Relaxed structures from a DFT study of a vacancy of Ge next to interstitial H in GeO2 (P42/mnm)

They can include metastable forms, forms that only their symmetry keeps from distorting, and reference structures, such as a clean host or a free molecule. Many lattices were held, and may come from another functional. Learned potentials proposed many of the starting structures, and made any amorphous part.

A supercell with the defect (47 Ge, 1 H and 96 O atoms, charge -2, net moment 1 μB), relaxed in HSE06:
144
Lattice="0 8.8233 8.6103 8.8233 0 -8.6103 0 8.8233 -8.6103" pbc="T T T"
O 7.454 7.455 -14.387
Ge 8.804 8.804 -14.363
O 7.956 9.66 -12.926
Ge 6.617 11.019 -12.914
Ge 8.819 4.41 -11.487
O 7.468 7.468 -11.49
Ge 4.41 8.819 -11.487
Ge 8.821 8.821 -11.485
O 5.754 10.163 -11.483
O 7.468 11.853 -11.488
Ge 8.821 13.253 -11.436
O 5.248 12.362 -10.058
O 7.967 5.267 -10.046
Ge 6.617 6.617 -10.048
O 5.267 7.968 -10.046
O 3.557 9.675 -10.047
O 7.962 9.669 -10.05
Ge 6.61 11.038 -10.047
O 8.027 14.03 -10.047
O 7.478 3.073 -8.608
Ge 4.413 4.413 -8.609
O 5.765 5.766 -8.607
O 3.073 7.479 -8.608
O 7.469 7.469 -8.608
Ge 4.412 8.825 -8.605
O 1.358 10.181 -8.6
O 5.757 10.16 -8.614
O 7.457 11.857 -8.604
Ge 8.8 13.244 -8.647
Ge 4.468 13.291 -8.597
O 7.51 16.332 -8.574
O 5.713 14.535 -8.527
O 7.979 0.869 -7.176
Ge 6.619 2.21 -7.178
O 5.279 3.574 -7.167
O 3.574 5.279 -7.168
O 7.969 5.265 -7.166
Ge 2.21 6.62 -7.178
Ge 6.616 6.616 -7.157
O 0.87 7.981 -7.176
O 5.264 7.969 -7.166
O 3.561 9.675 -7.163
O 7.967 9.678 -7.182
Ge 2.218 11.042 -7.171
Ge 6.603 11.024 -7.174
O 7.981 14.087 -7.182
Ge 6.558 15.381 -7.249
O 5.226 12.323 -7.147
O 7.489 7.49 -5.753
O 7.46 11.893 -5.75
Ge 8.821 13.237 -5.764
O 5.764 1.356 -5.744
O 3.067 3.066 -5.739
O 7.469 3.059 -5.736
Ge 4.439 4.44 -5.732
Ge 8.815 4.413 -5.718
O 1.355 5.765 -5.745
O 5.784 5.785 -5.718
O 3.059 7.469 -5.735
Ge 4.413 8.815 -5.718
O 1.347 10.171 -5.74
O 5.773 10.155 -5.729
O 3.051 11.875 -5.723
Ge 4.407 13.231 -5.736
O 5.749 14.572 -5.728
O 5.259 3.545 -4.302
O 3.541 5.257 -4.303
O 7.949 5.254 -4.283
Ge 2.195 6.616 -4.304
O 5.254 7.95 -4.283
O 0.836 7.956 -4.316
O 3.564 9.669 -4.289
O 8.007 9.733 -4.337
Ge 2.196 11.02 -4.301
Ge 6.629 11.034 -4.308
O 0.845 12.387 -4.289
O 5.266 12.379 -4.302
O 3.556 14.09 -4.302
O 7.972 14.09 -4.316
Ge 6.616 15.439 -4.331
O 5.266 16.796 -4.316
Ge 6.701 6.703 -4.237
O 3.044 3.045 -2.878
Ge 4.363 4.365 -2.865
O 5.728 5.713 -2.92
O 1.339 5.754 -2.872
O 3.029 7.469 -2.878
O 7.533 7.533 -2.927
Ge 8.787 8.788 -2.89
O 1.339 10.162 -2.887
O 5.777 10.199 -2.878
O 3.062 11.885 -2.884
O 7.475 11.899 -2.87
Ge 4.408 13.231 -2.87
O 1.376 14.6 -2.878
O 5.765 14.588 -2.876
O 3.075 16.299 -2.87
Ge 4.429 8.821 -2.827
Ge 2.2 2.2 -1.429
O 0.851 3.557 -1.436
O 3.541 5.251 -1.448
Ge 2.214 6.611 -1.437
O 0.845 7.963 -1.439
O 5.205 8.023 -1.44
O 3.508 9.726 -1.434
O 7.993 9.705 -1.432
Ge 2.205 11.028 -1.436
Ge 6.627 11.019 -1.435
O 0.904 12.33 -1.434
O 5.271 12.387 -1.434
O 3.564 14.095 -1.434
Ge 2.196 15.45 -1.434
O 0.881 16.816 -1.432
H 7.223 7.194 -0.85
Ge 0.015 0.016 -0.007
O 3.061 3.063 -0.004
Ge 0.001 4.413 0.005
O 1.337 5.757 -0.004
O 3.033 7.457 0.006
Ge 0.004 8.827 -0.003
Ge 4.422 8.797 -0.038
O 1.349 10.171 0.011
O 5.767 10.202 0.005
O 3.073 11.896 0.012
O 1.381 14.59 0.005
O 0.851 3.561 1.447
Ge 2.2 6.603 1.436
O 0.854 7.967 1.429
O 5.265 7.98 1.428
O 3.562 9.676 1.418
Ge 2.219 11.041 1.427
O 0.853 12.384 1.418
O 3.5 5.227 1.463
Ge 4.413 8.821 2.846
O 1.361 10.183 2.849
O 1.332 5.773 2.881
O 3.069 7.461 2.86
Ge 0.01 8.833 2.86
Ge 2.21 6.629 4.303
O 0.909 8.007 4.273
O 3.558 9.674 4.292
Ge 2.192 11.016 4.294
O 0.851 12.381 4.292
O 1.351 10.174 5.738
